Relaxed surfaces of PrPd4Sb2 (P42/mnm)

Miller indices refer to the conventional cell with roughly a = 8.0 Å, c = 4.3 Å. A slab's termination, or an adsorbate's site, needn't be the most stable one. Unless it was free, the lattice is the bulk crystal's, which may come from another functional.

A (110) slab (16 Pd, 4 Pr and 8 Sb atoms), relaxed in r2SCAN:
28
Lattice="4.3202 0 0 0 11.3092 0 0 0 27.4868" pbc="T T F"
Sb 0 0 7.862
Pd 2.16 1.423 8.189
Pd 2.16 9.887 8.189
Pd 0 2.095 9.677
Pd 0 9.214 9.677
Sb 2.16 3.27 10.712
Sb 2.16 8.039 10.712
Pr 2.16 0 10.853
Pr 0 5.655 11.071
Pd 0 2.667 12.381
Pd 0 8.642 12.381
Sb 0 0 13.3
Pd 2.16 4.2 13.462
Pd 2.16 7.109 13.462
Pd 2.16 1.455 14.025
Pd 2.16 9.854 14.025
Sb 0 5.655 14.187
Pd 0 2.987 15.106
Pd 0 8.322 15.106
Pr 0 0 16.416
Pr 2.16 5.655 16.634
Sb 2.16 2.384 16.774
Sb 2.16 8.925 16.774
Pd 0 3.56 17.81
Pd 0 7.749 17.81
Pd 2.16 4.232 19.298
Pd 2.16 7.077 19.298
Sb 0 5.655 19.624

A (211) slab (32 Pd, 8 Pr and 16 Sb atoms), relaxed in r2SCAN:
56
Lattice="9.0892 0 0 -4.1069 11.0335 0 0 0 25.6834" pbc="T T F"
Sb 4.482 2.328 7.816
Sb -0.344 1.863 7.94
Pd 5.867 0.058 8.007
Pd 1.936 3.108 8.625
Pd 3.241 8.265 8.555
Pr 2.494 0.027 8.768
Sb 0.689 8.778 8.794
Pr 4.894 5.356 8.855
Pd 1.461 6.19 8.908
Pd -0.552 4.31 9.023
Pd -1.289 7.017 9.142
Sb 5.67 8.553 9.38
Pd 6.631 2.199 9.555
Pd 4.159 10.842 9.57
Pd 3.966 2.442 10.488
Pd 1.23 10.872 10.677
Sb 2.448 4.626 10.782
Sb 6.909 4.362 11.092
Pd 0.041 5.894 11.328
Pd -0.524 8.75 11.306
Pr 0.382 2.321 11.384
Pr 2.828 7.882 11.388
Pd 6.332 6.957 11.52
Pd -3.317 9.759 11.771
Sb 3.012 0.278 11.923
Sb 3.447 10.957 12.174
Pd 5.996 2.125 12.359
Pd 4.619 4.782 12.352
Pd 3.292 2.516 13.331
Pd 1.915 5.174 13.324
Sb 0.358 7.375 13.509
Sb 4.899 7.02 13.761
Pd -1.968 8.573 13.912
Pd 1.579 0.341 14.163
Pr -1.56 4.977 14.299
Pr 0.976 10.45 14.296
Pd 7.87 1.404 14.355
Pd 4.328 9.582 14.378
Sb 1.002 2.936 14.592
Sb 5.463 2.672 14.902
Pd 2.574 7.459 15.007
Pd 3.945 4.856 15.195
Pd 1.28 5.1 16.129
Pd -0.354 7.49 16.113
Sb -1.866 9.779 16.304
Pd 0.11 0.281 16.541
Pd -0.626 2.988 16.66
Pd 6.45 1.109 16.775
Pr 3.018 1.942 16.829
Pr 5.417 7.272 16.915
Sb 3.115 9.554 16.889
Pd 5.975 4.19 17.059
Pd 0.563 10.066 17.129
Sb -0.834 5.436 17.743
Pd 2.044 7.24 17.677
Sb 3.429 4.97 17.867

A (221) slab (40 Pd, 10 Pr and 20 Sb atoms), relaxed in r2SCAN with the first 21 atoms held:
70
Lattice="11.3092 0 0 5.6546 10.3262 0 0 0 27.0886" pbc="T T F"
Pd 3.136 2.82 11.361
Pd 8.173 2.82 11.361
Pd 4.202 0.09 11.587
Pd 7.107 0.09 11.587
Sb 5.655 2.263 12.211
Pr 11.309 7.23 12.511
Sb 11.309 1.87 12.811
Pd 9.857 4.043 13.436
Pd 12.762 4.043 13.436
Pd 2.518 1.314 13.662
Pd 8.791 1.314 13.662
Pd 8.173 6.434 13.727
Pd 14.445 6.434 13.727
Pr 5.655 9.037 13.694
Sb 8.84 9.037 13.694
Sb 13.778 9.037 13.694
Pd 4.202 3.705 13.953
Pd 7.107 3.705 13.953
Sb 5.655 5.878 14.577
Pr 5.655 0.518 14.877
Sb 11.309 5.485 15.177
Sb 5.655 5.364 7.754
Pr 5.655 10.286 8.103
Sb 2.453 1.952 8.781
Sb 8.856 1.952 8.781
Pd 4.186 7.275 8.905
Pd 7.123 7.275 8.905
Pr 5.655 2.058 9.066
Pd 3.5 4.484 9.067
Pd 7.809 4.484 9.067
Pd 8.703 9.66 9.095
Pd 13.916 9.66 9.095
Pd 9.872 6.916 9.465
Pd 12.747 6.916 9.465
Sb 11.309 9.115 9.566
Pr 11.309 3.697 10.11
Sb 5.655 8.619 10.61
Pd 1.446 0.538 11.003
Pd 9.863 0.538 11.003
Pr 5.655 5.442 11.276
Sb 8.836 5.408 11.358
Sb 13.783 5.408 11.358
Pd 8.182 8.069 11.367
Pd 14.437 8.069 11.367
Pd 9.895 7.696 15.788
Pd 12.723 7.696 15.788
Sb 3.158 2.36 16.035
Sb 8.151 2.36 16.035
Pd 8.775 4.973 16.006
Pd 13.844 4.973 16.006
Pd 7.901 10.013 15.977
Pd 14.717 10.013 15.977
Pr 11.309 2.187 16.144
Pd 4.179 7.257 16.297
Pd 7.13 7.257 16.297
Pr 5.655 4.111 17.266
Sb 5.655 9.146 17.369
Pd 4.232 0.824 17.818
Pd 7.077 0.824 17.818
Sb 11.309 8.939 17.821
Pd 8.712 8.493 18.22
Pd 13.906 8.493 18.22
Pd 2.117 3.376 18.293
Pd 9.192 3.376 18.293
Pr 11.309 5.719 18.341
Pd 1.474 0.674 18.44
Pd 9.835 0.674 18.44
Sb 8.111 5.891 18.471
Sb 14.508 5.891 18.471
Sb 11.309 2.535 19.679

A (210) slab (48 Pd, 12 Pr and 24 Sb atoms), relaxed in r2SCAN:
84
Lattice="8.6404 0 0 0 17.8814 0 0 0 26.2888" pbc="T T F"
Pr 2.16 16 8.072
Pd 2.16 8.594 8.337
Pd 6.48 8.592 8.335
Sb 2.16 1.244 8.5
Sb 4.326 10.052 8.49
Sb 8.635 10.052 8.49
Pd 0.049 13.042 8.746
Pd 4.271 13.042 8.746
Sb 6.48 0.953 8.917
Pd 2.16 11.317 9.182
Pd 6.48 11.337 9.2
Pd 4.321 7.384 9.443
Pd 8.639 7.384 9.443
Pr 0.013 3.431 9.707
Pr 4.308 3.431 9.707
Pd 0.128 0.125 9.813
Pd 4.192 0.125 9.813
Sb 2.16 5.884 9.999
Sb 6.48 5.868 10.004
Sb 4.409 15.275 10.034
Sb 8.552 15.275 10.034
Pd 2.16 13.729 10.516
Pd 6.48 13.713 10.549
Pd 6.48 16.648 10.943
Pd 0.024 11.409 10.965
Pd 4.296 11.409 10.965
Pd 2.16 16.481 11.074
Pr 2.16 8.903 11.278
Pr 6.48 8.89 11.283
Pd 2.16 1.473 11.384
Pd 6.48 1.525 11.519
Pd 4.342 5.948 11.838
Pd 8.619 5.948 11.838
Pd 2.16 4.208 12.328
Pd 6.48 4.204 12.469
Sb 6.48 11.888 12.498
Sb 2.16 11.905 12.57
Pd 0.016 17.775 12.575
Pd 4.305 17.775 12.575
Sb 0.023 2.653 12.706
Sb 4.297 2.653 12.706
Pr 0 14.305 13.144
Pr 4.32 14.305 13.144
Sb 4.343 8.076 13.582
Sb 8.618 8.076 13.582
Pd 4.336 10.835 13.713
Pd 8.625 10.835 13.713
Sb 6.48 16.705 13.719
Pd 2.16 6.525 13.819
Sb 2.16 16.722 13.791
Pd 6.48 6.521 13.961
Pd 0.022 4.78 14.451
Pd 4.299 4.78 14.451
Pd 2.16 9.204 14.769
Pd 6.48 9.256 14.905
Pr 2.16 1.838 15.005
Pr 6.48 1.826 15.01
Pd 6.48 12.129 15.214
Pd 2.16 11.962 15.346
Pd 4.344 17.201 15.324
Pd 8.616 17.201 15.324
Pd 2.16 14.897 15.74
Pd 6.48 14.881 15.773
Sb 6.48 4.845 16.29
Sb 2.16 4.861 16.285
Sb 0.088 13.336 16.255
Sb 4.232 13.336 16.255
Pd 4.448 10.603 16.476
Pd 8.513 10.603 16.476
Pr 4.333 7.297 16.582
Pr 8.628 7.297 16.582
Pd 0.001 3.345 16.846
Pd 4.319 3.345 16.846
Pd 2.16 17.274 17.089
Pd 6.48 17.293 17.106
Sb 2.16 9.776 17.371
Pd 4.37 15.568 17.542
Pd 8.591 15.568 17.542
Sb 0.006 0.676 17.799
Sb 4.315 0.676 17.799
Sb 6.48 9.485 17.788
Pd 2.16 2.137 17.953
Pd 6.48 2.135 17.952
Pr 6.48 12.61 18.217

A (100) slab (32 Pd, 8 Pr and 16 Sb atoms), relaxed in r2SCAN:
56
Lattice="7.9968 0 0 0 8.6404 0 0 0 31.5536" pbc="T T F"
Pr 0.133 0 8.19
Pd 5.012 2.133 8.878
Pd 5.012 6.507 8.878
Sb 1.897 2.272 9.24
Sb 1.897 6.368 9.24
Pd 3.26 0 9.295
Pd 3.5 4.32 9.417
Sb 6.202 4.32 9.735
Sb 5.8 0 10.138
Pd 7.413 2.125 10.53
Pd 7.413 6.515 10.53
Pd 1.183 0 11.032
Pd 1.183 4.32 11.013
Pr 4.015 2.211 11.764
Pr 4.015 6.429 11.764
Pd 6.685 4.32 12.404
Pd 6.862 0 12.594
Pd 0.779 2.144 12.952
Pd 0.779 6.496 12.952
Sb 2.304 0 13.538
Sb 2.217 4.32 13.522
Sb 6.271 2.189 14.033
Sb 6.271 6.452 14.033
Pd 4.793 0 14.616
Pd 4.732 4.32 14.561
Pd 2.808 2.158 15.029
Pd 2.808 6.482 15.029
Pr 0.008 0 15.756
Pr 7.989 4.32 15.797
Pd 5.188 2.162 16.525
Pd 5.188 6.479 16.525
Pd 3.204 4.32 16.938
Pd 3.265 0 16.993
Sb 1.726 2.131 17.521
Sb 1.726 6.509 17.521
Sb 5.78 0 18.032
Sb 5.692 4.32 18.016
Pd 7.217 2.176 18.602
Pd 7.217 6.464 18.602
Pd 1.134 4.32 18.959
Pd 1.312 0 19.15
Pr 3.982 2.109 19.79
Pr 3.982 6.531 19.79
Pd 6.814 0 20.541
Pd 6.813 4.32 20.522
Pd 0.584 2.195 21.023
Pd 0.584 6.445 21.023
Sb 2.197 4.32 21.416
Sb 1.795 0 21.818
Pd 4.497 0 22.137
Sb 6.099 2.048 22.313
Pd 4.737 4.32 22.259
Sb 6.099 6.592 22.313
Pd 2.985 2.187 22.675
Pd 2.985 6.453 22.675
Pr 7.864 4.32 23.364

A (201) slab (32 Pd, 8 Pr and 16 Sb atoms), relaxed in r2SCAN:
56
Lattice="7.9968 0 0 0 11.7731 0 0 0 27.0177" pbc="T T F"
Sb 6.399 3.702 8.124
Pd 6.823 1.117 8.192
Sb 2.097 9.328 8.315
Pd 7.479 9.714 8.415
Pr 7.809 6.692 8.534
Pd 1.213 0.025 9.101
Pd 0.756 2.79 9.146
Pd 5.166 8.416 9.407
Sb 5.461 11.057 9.435
Pd 4.723 5.391 9.454
Pr 3.986 2.146 9.789
Sb 2.156 4.921 9.785
Pd 2.646 7.515 10.243
Pd 3.174 10.287 10.544
Pd 6.86 4.135 10.776
Pd 7.304 1.165 10.899
Sb 6.202 6.737 11.186
Pr 7.948 9.644 11.264
Sb 1.835 0.583 11.582
Pd 1.333 3.213 11.843
Pd 0.767 6.029 11.867
Pd 5.216 11.54 12.118
Pd 4.705 8.671 12.274
Sb 5.679 2.426 12.559
Pr 3.896 5.192 12.721
Sb 2.19 7.99 12.903
Pd 2.853 10.577 13.362
Pd 3.266 1.751 13.454
Pd 7.264 4.37 13.564
Pd 6.852 7.316 13.656
Sb 6.188 9.903 14.115
Pr 7.894 0.928 14.297
Sb 1.681 3.694 14.459
Pd 0.707 9.222 14.743
Pd 1.217 6.353 14.9
Pd 4.766 0.091 15.15
Pd 5.331 2.907 15.175
Sb 5.833 5.537 15.436
Pr 3.949 8.25 15.753
Sb 2.204 11.156 15.832
Pd 3.306 4.955 16.119
Pd 2.861 1.985 16.242
Pd 7.173 7.607 16.474
Pd 6.645 10.379 16.774
Sb 6.154 1.199 17.233
Pr 7.985 3.974 17.229
Pd 0.724 0.729 17.564
Sb 1.462 6.836 17.583
Pd 1.168 9.478 17.61
Pd 4.754 3.33 17.871
Pd 5.211 6.095 17.916
Pr 3.81 11.201 18.484
Pd 3.48 8.179 18.603
Sb 6.096 8.565 18.703
Pd 2.824 5.003 18.825
Sb 2.4 2.418 18.893

A (101) slab (24 Pd, 6 Pr and 12 Sb atoms), relaxed in r2SCAN:
42
Lattice="7.9968 0 0 0 9.0892 0 0 0 26.963" pbc="T T F"
Pr 4.108 7.096 8.146
Sb 1.727 0.366 8.652
Sb 2.07 4.738 8.705
Pd 7.464 5.402 8.841
Pd 4.399 0.746 8.917
Pd 5.053 3.85 9.412
Pd 6.843 8.304 9.419
Pd 1.451 7.128 9.964
Pd 2.597 2.511 10.075
Sb 6.435 1.705 10.262
Sb 5.715 6.159 10.575
Pd 0.772 0.598 11.131
Pd 3.219 5.137 11.096
Pr 0.082 4.148 11.483
Pr 4.03 8.808 11.603
Pd 4.723 2.993 12.115
Pd 7.301 7.56 12.21
Sb 1.798 6.714 12.624
Sb 2.25 2.186 12.742
Pd 6.743 1.206 12.998
Pd 5.192 5.777 13.112
Pd 1.194 9.035 13.851
Pd 2.744 4.516 13.965
Sb 6.248 3.537 14.221
Sb 5.796 8.098 14.339
Pd 0.725 2.73 14.848
Pd 3.302 7.251 14.753
Pr 0.031 6.003 15.36
Pr 4.081 1.574 15.48
Pd 4.771 5.125 15.832
Pd 7.218 0.586 15.867
Sb 1.716 8.653 16.388
Sb 2.436 4.017 16.701
Pd 6.595 3.212 16.888
Pd 5.449 7.683 16.999
Pd 2.845 6.507 17.544
Pd 1.055 1.873 17.551
Pd 0.401 4.976 18.046
Pd 3.466 0.321 18.122
Sb 6.069 0.984 18.258
Sb 5.725 5.357 18.311
Pr 0.109 7.716 18.817

A (310) slab (40 Pd, 10 Pr and 20 Sb atoms), relaxed in r2SCAN with the first 22 atoms held:
70
Lattice="4.3202 0 0 0 25.2881 0 0 0 27.8834" pbc="T T F"
Sb 0 1.104 11.734
Pd 2.16 2.702 11.786
Pd 2.16 15.07 12.339
Sb 2.16 22.439 12.517
Sb 2.16 10.436 12.838
Pd 2.16 17.805 13.016
Pd 2.16 4.885 13.568
Sb 0 6.482 13.621
Pd 0 2.902 13.769
Pd 0 9.189 13.838
Pr 2.16 0 13.942
Pr 0 12.644 13.942
Pd 0 16.099 14.045
Pd 0 22.386 14.115
Sb 0 18.806 14.262
Pd 2.16 20.403 14.315
Pd 2.16 7.483 14.867
Sb 2.16 14.852 15.046
Sb 2.16 2.85 15.366
Pd 2.16 10.219 15.545
Pd 2.16 22.586 16.097
Sb 0 24.184 16.15
Sb 2.16 0.178 7.786
Pd 2.16 7.68 8.403
Sb 0 21.683 8.448
Sb 0 9.095 8.71
Pd 0 18.537 8.839
Pd 0 24.37 8.789
Pr 0 2.416 8.934
Pr 2.16 14.429 8.865
Pd 2.16 20.168 9.063
Pd 0 12.306 9.222
Pd 2.16 10.427 9.327
Pd 0 6.326 9.352
Sb 2.16 4.762 9.748
Pd 2.16 22.784 9.818
Sb 2.16 17.564 9.948
Pd 2.16 0.166 10.458
Sb 0 14.145 11.141
Pd 0 10.298 11.175
Pd 2.16 12.484 11.16
Pd 0 16.856 11.33
Pr 2.16 7.621 11.36
Pr 0 20.137 11.379
Pd 0 4.607 11.541
Pd 0 23.698 11.524
Pd 0 20.681 16.343
Pd 0 1.59 16.36
Pr 0 5.151 16.504
Pr 2.16 17.667 16.523
Pd 0 8.432 16.553
Sb 0 11.143 16.743
Pd 2.16 12.804 16.723
Pd 0 14.99 16.709
Pd 2.16 25.122 17.426
Sb 2.16 7.724 17.936
Pd 2.16 2.504 18.065
Sb 2.16 20.526 18.135
Pd 0 18.962 18.531
Pd 2.16 14.861 18.556
Pd 0 12.982 18.661
Pd 2.16 5.12 18.82
Pr 0 22.872 18.949
Pd 0 6.751 19.044
Pr 2.16 10.859 19.018
Pd 0 0.918 19.095
Sb 0 16.193 19.173
Sb 0 3.605 19.436
Pd 2.16 17.608 19.481
Sb 2.16 25.11 20.097

A (111) slab (24 Pd, 6 Pr and 12 Sb atoms), relaxed in r2SCAN with the first 17 atoms held:
42
Lattice="9.0892 0 0 2.0534 8.8542 0 0 0 25.6713" pbc="T T F"
Pd 8.726 1.566 11.025
Pd 3.497 8.146 11.025
Pr 9.089 7.222 11.213
Pd 7.399 4.024 11.4
Pd 5.592 6.299 11.4
Pd 5.988 1.542 12.095
Pd 2.855 5.485 12.095
Sb 5.054 4.016 12.712
Pr 2.491 1.98 12.929
Sb 9.598 4.474 12.929
Sb 6.527 8.339 12.929
Sb 11.071 8.797 13.147
Pd 8.083 2.417 13.764
Pd 4.181 7.328 13.764
Pd 10.533 6.514 14.458
Pd 8.726 8.789 14.458
Pr 7.036 5.591 14.646
Pr 10.797 8.58 8.009
Pd 9.412 5.743 8.517
Pd 7.721 7.872 8.517
Pd 8.173 3.15 8.812
Pd 4.915 7.25 8.812
Sb 6.864 5.454 9.031
Sb 1.827 1.452 9.367
Sb 6.495 1.261 9.494
Sb 2.696 6.042 9.494
Pr 4.411 3.505 9.658
Pd 4.054 0.332 10.417
Pd 1.239 3.874 10.417
Pd 5.346 2.421 14.787
Pd 3.566 4.661 14.787
Pd 3.695 0.174 15.434
Pd 1.005 3.56 15.434
Pr 0.655 0.52 16.231
Sb 7.521 2.786 16.354
Sb 4.413 6.697 16.354
Sb 3.321 2.639 16.55
Sb 9.348 7.428 16.775
Pd 5.924 0.834 16.983
Pd 2.151 5.582 16.983
Pd 8.487 5.001 17.233
Pd 6.79 7.138 17.233

A (301) slab (40 Pd, 10 Pr and 20 Sb atoms), relaxed in r2SCAN with the first 26 atoms held:
70
Lattice="7.9968 0 0 0 15.2291 0 0 0 27.1449" pbc="T T F"
Sb 6.251 4.598 11.655
Sb 5.744 12.213 11.655
Pd 6.806 1.973 11.797
Pd 5.189 9.587 11.797
Pd 4.752 6.728 12.317
Pd 7.243 14.343 12.317
Pd 0.754 4.041 12.559
Pd 3.245 11.655 12.559
Pd 1.19 1.181 13.08
Pd 2.808 8.796 13.08
Sb 2.253 6.17 13.221
Sb 1.746 13.785 13.221
Pr 3.998 3.415 13.572
Pr 0 11.03 13.572
Sb 5.744 0.66 13.924
Sb 6.251 8.275 13.924
Pd 6.806 5.65 14.065
Pd 5.189 13.264 14.065
Pd 7.243 2.79 14.586
Pd 4.752 10.405 14.586
Pd 3.245 0.103 14.828
Pd 0.754 7.717 14.828
Pd 1.19 4.858 15.348
Pd 2.808 12.473 15.348
Sb 1.746 2.233 15.49
Sb 2.253 9.847 15.49
Sb 2.262 6.45 8.468
Pd 7.566 6.581 8.462
Sb 1.736 14.065 8.468
Pd 4.429 14.195 8.462
Pd 3 1.217 8.845
Pd 0.999 8.832 8.845
Sb 6.163 1.014 9.124
Pr 7.91 3.812 9.129
Sb 5.832 8.629 9.124
Pr 4.086 11.427 9.129
Pd 5.15 6.001 9.621
Pd 6.845 13.616 9.621
Pd 4.735 3.054 10.15
Pd 7.261 10.669 10.15
Pd 0.651 0.459 10.283
Pd 3.348 8.074 10.283
Pd 2.731 5.182 10.751
Pd 1.267 12.796 10.751
Sb 2.201 2.552 10.919
Sb 1.798 10.166 10.919
Pr 0.021 7.377 11.275
Pr 3.977 14.992 11.275
Pr 4.02 7.068 15.87
Pr 7.976 14.683 15.87
Sb 5.796 4.279 16.226
Sb 6.199 11.894 16.226
Pd 5.265 1.649 16.394
Pd 6.73 9.264 16.394
Pd 7.346 6.372 16.862
Pd 4.649 13.986 16.862
Pd 3.262 3.777 16.994
Pd 0.736 11.391 16.994
Pd 2.847 0.829 17.524
Pd 1.151 8.444 17.524
Pr 0.087 3.019 18.016
Sb 1.834 5.816 18.021
Pr 3.911 10.633 18.016
Sb 2.165 13.431 18.021
Pd 4.997 5.614 18.3
Pd 6.998 13.228 18.3
Pd 0.431 0.25 18.683
Sb 5.735 0.38 18.677
Pd 3.568 7.865 18.683
Sb 6.261 7.995 18.677
